Relaxed structures: Pnma YScO3(100) on Pnma CaZrO3(100)

1 cell of YScO3(100) on 1 of CaZrO3(100), with [001] along [001]; the film is strained by +2.9% and +1.4% in the plane and −1.3% along its normal. The learned potential PET-MAD placed the film on the substrate, for up to three pairs of terminations. DFT then relaxed up to 6 Å on each side of the interface, with the rest of the substrate held and the rest of the film rigid, and the same atoms of each slab alone.

The interface (14 Ca, 84 O, 14 Sc, 14 Y and 14 Zr atoms), relaxed in r2SCAN+rVV10:
140
Lattice="5.572 0 0 0 7.9986 0 0 0 51.84" pbc="T T F"
O 3.696 0.136 6.628
O 3.696 3.867 6.622
O 0.54 2.001 7.118
Ca 2.909 6.001 7.302
Zr 5.404 0.099 7.54
Zr 5.404 3.903 7.537
Ca 2.717 2.005 7.579
O 5.246 6 7.581
O 1.7 4.42 8.604
O 1.697 7.573 8.608
O 4.57 0.414 9.304
O 4.569 3.583 9.3
Ca 0.105 6 10.027
O 2.192 2 10.068
Zr 2.747 0.003 10.322
Zr 2.748 3.997 10.322
O 3.389 5.998 10.517
Ca 5.497 2.001 10.712
O 1.116 4.466 11.512
O 1.117 7.531 11.514
O 3.882 0.454 12.078
O 3.882 3.545 12.078
Ca 2.711 5.999 12.927
O 0.597 2 12.99
Zr 0 0 13.229
Zr 0 3.999 13.229
Ca 2.861 2 13.531
O 4.975 5.999 13.468
O 1.69 4.454 14.38
O 1.69 7.544 14.38
O 4.475 0.454 14.961
O 4.475 3.545 14.961
Ca 0.075 5.999 15.81
O 2.189 2 15.873
Zr 2.786 0 16.112
Zr 2.786 3.999 16.112
Ca 5.497 2 16.413
O 3.383 5.999 16.35
O 1.096 4.454 17.262
O 1.096 7.544 17.262
O 3.882 0.454 17.844
O 3.882 3.545 17.844
Ca 2.711 5.999 18.692
O 0.597 2 18.756
Zr 0 0 18.994
Zr 0 3.999 18.994
O 4.975 5.999 19.233
Ca 2.861 2 19.296
O 1.69 4.454 20.145
O 1.69 7.544 20.145
O 4.473 0.457 20.724
O 4.474 3.543 20.726
O 2.189 2 21.63
Ca 0.077 5.999 21.557
Zr 2.788 4.001 21.879
Zr 2.788 7.997 21.879
Ca 5.505 1.997 22.149
O 3.394 5.999 22.116
O 1.085 4.466 23.007
O 1.083 7.535 23.005
O 3.865 0.45 23.618
O 3.863 3.551 23.621
O 0.618 2 24.475
Ca 2.714 5.997 24.47
Zr 0.015 0.01 24.735
Zr 0.015 3.988 24.734
O 4.952 5.999 25.049
Ca 2.869 1.997 25.082
O 1.638 4.523 25.905
O 1.64 7.476 25.902
O 4.537 0.5 26.495
O 4.539 3.502 26.498
O 2.079 1.999 27.327
Y 0.114 5.995 27.308
Sc 2.787 0.019 27.57
Sc 2.787 3.978 27.571
Y 5.489 1.999 27.925
O 3.511 5.998 27.879
O 1.122 4.55 28.702
O 1.121 7.444 28.7
O 3.905 0.547 29.286
O 3.904 3.45 29.288
O 0.731 1.998 30.084
Y 2.697 5.997 30.059
Sc 0.018 3.998 30.402
Sc 0.018 7.996 30.401
Y 2.902 1.997 30.696
O 4.867 5.998 30.699
O 1.715 4.549 31.489
O 1.717 7.449 31.487
O 4.505 0.541 32.108
O 4.505 3.456 32.109
O 2.074 1.998 32.876
Y 0.106 5.998 32.876
Sc 2.795 3.999 33.199
Sc 2.796 7.996 33.199
Y 5.485 1.998 33.522
O 3.517 5.997 33.522
O 1.087 4.542 34.291
O 1.086 7.454 34.29
O 3.87 0.54 34.928
O 3.873 3.456 34.927
O 0.731 1.998 35.695
Y 2.699 5.997 35.696
Sc 0.009 3.998 36.019
Sc 0.009 7.997 36.018
Y 2.892 1.998 36.341
O 4.86 5.997 36.341
O 1.718 4.542 37.11
O 1.72 7.454 37.109
O 4.505 0.541 37.746
O 4.505 3.456 37.747
O 2.074 1.998 38.514
Y 0.106 5.998 38.514
Sc 2.795 3.999 38.837
Sc 2.796 7.996 38.837
Y 5.485 1.998 39.16
O 3.517 5.997 39.16
O 1.087 4.542 39.929
O 1.086 7.454 39.928
O 3.905 0.553 40.515
O 3.904 3.446 40.516
Y 2.694 5.997 41.303
O 0.7 2 41.438
Sc 5.546 4.019 41.658
Sc 5.546 7.976 41.657
Y 2.954 1.997 41.995
O 4.855 5.999 42.02
O 1.745 4.508 42.657
O 1.75 7.492 42.653
O 4.389 0.557 43.325
O 4.389 3.442 43.327
O 2.246 2 44.215
Y 5.482 5.997 44.294
Sc 2.593 4.117 44.397
Sc 2.592 7.879 44.396
Y 0.12 1.999 44.517
O 3.37 5.999 44.781
O 0.765 4.141 45.226
O 0.763 7.852 45.222

The strained slab of Pnma YScO3(100) alone (42 O, 14 Sc and 14 Y atoms), relaxed in r2SCAN+rVV10:
70
Lattice="5.572 0 0 0 7.9986 0 0 0 32" pbc="T T F"
O 4.815 0.15 6.81
O 4.815 3.855 6.799
O 2.208 1.999 7.237
Y 5.458 5.998 7.511
Sc 2.986 0.12 7.628
Sc 2.988 3.877 7.625
Y 0.098 2.007 7.735
O 3.325 5.997 7.792
O 1.201 4.543 8.689
O 1.2 7.444 8.693
O 3.831 0.498 9.374
O 3.845 3.48 9.362
O 0.736 1.996 10.001
Y 2.634 6.001 10.02
Sc 0.039 0.02 10.361
Sc 0.041 3.974 10.363
O 4.887 5.995 10.553
Y 2.892 1.997 10.724
O 1.683 4.552 11.498
O 1.679 7.44 11.502
O 4.502 0.54 12.092
O 4.503 3.455 12.093
O 2.071 1.997 12.86
Y 0.103 5.997 12.86
Sc 2.793 3.998 13.183
Sc 2.793 7.995 13.183
Y 5.482 1.998 13.506
O 3.515 5.997 13.506
O 1.084 4.541 14.275
O 1.083 7.453 14.274
O 3.868 0.539 14.912
O 3.87 3.455 14.911
O 0.728 1.997 15.679
Y 2.696 5.997 15.68
Sc 0.007 3.997 16.003
Sc 0.007 7.996 16.002
Y 2.889 1.997 16.325
O 4.857 5.997 16.325
O 1.715 4.541 17.094
O 1.717 7.453 17.093
O 4.502 0.54 17.73
O 4.503 3.455 17.731
O 2.071 1.997 18.498
Y 0.103 5.997 18.498
Sc 2.793 3.998 18.821
Sc 2.793 7.995 18.822
Y 5.482 1.998 19.144
O 3.515 5.997 19.144
O 1.084 4.541 19.913
O 1.083 7.453 19.913
O 3.902 0.552 20.499
O 3.901 3.445 20.5
Y 2.691 5.997 21.287
O 0.697 1.999 21.422
Sc 5.543 4.018 21.642
Sc 5.544 7.975 21.642
Y 2.951 1.997 21.979
O 4.852 5.998 22.004
O 1.743 4.507 22.641
O 1.748 7.491 22.637
O 4.386 0.557 23.309
O 4.386 3.441 23.311
O 2.243 1.999 24.199
Y 5.48 5.996 24.278
Sc 2.59 4.116 24.381
Sc 2.59 7.878 24.38
Y 0.118 1.998 24.501
O 3.368 5.998 24.765
O 0.762 4.14 25.21
O 0.761 7.852 25.206
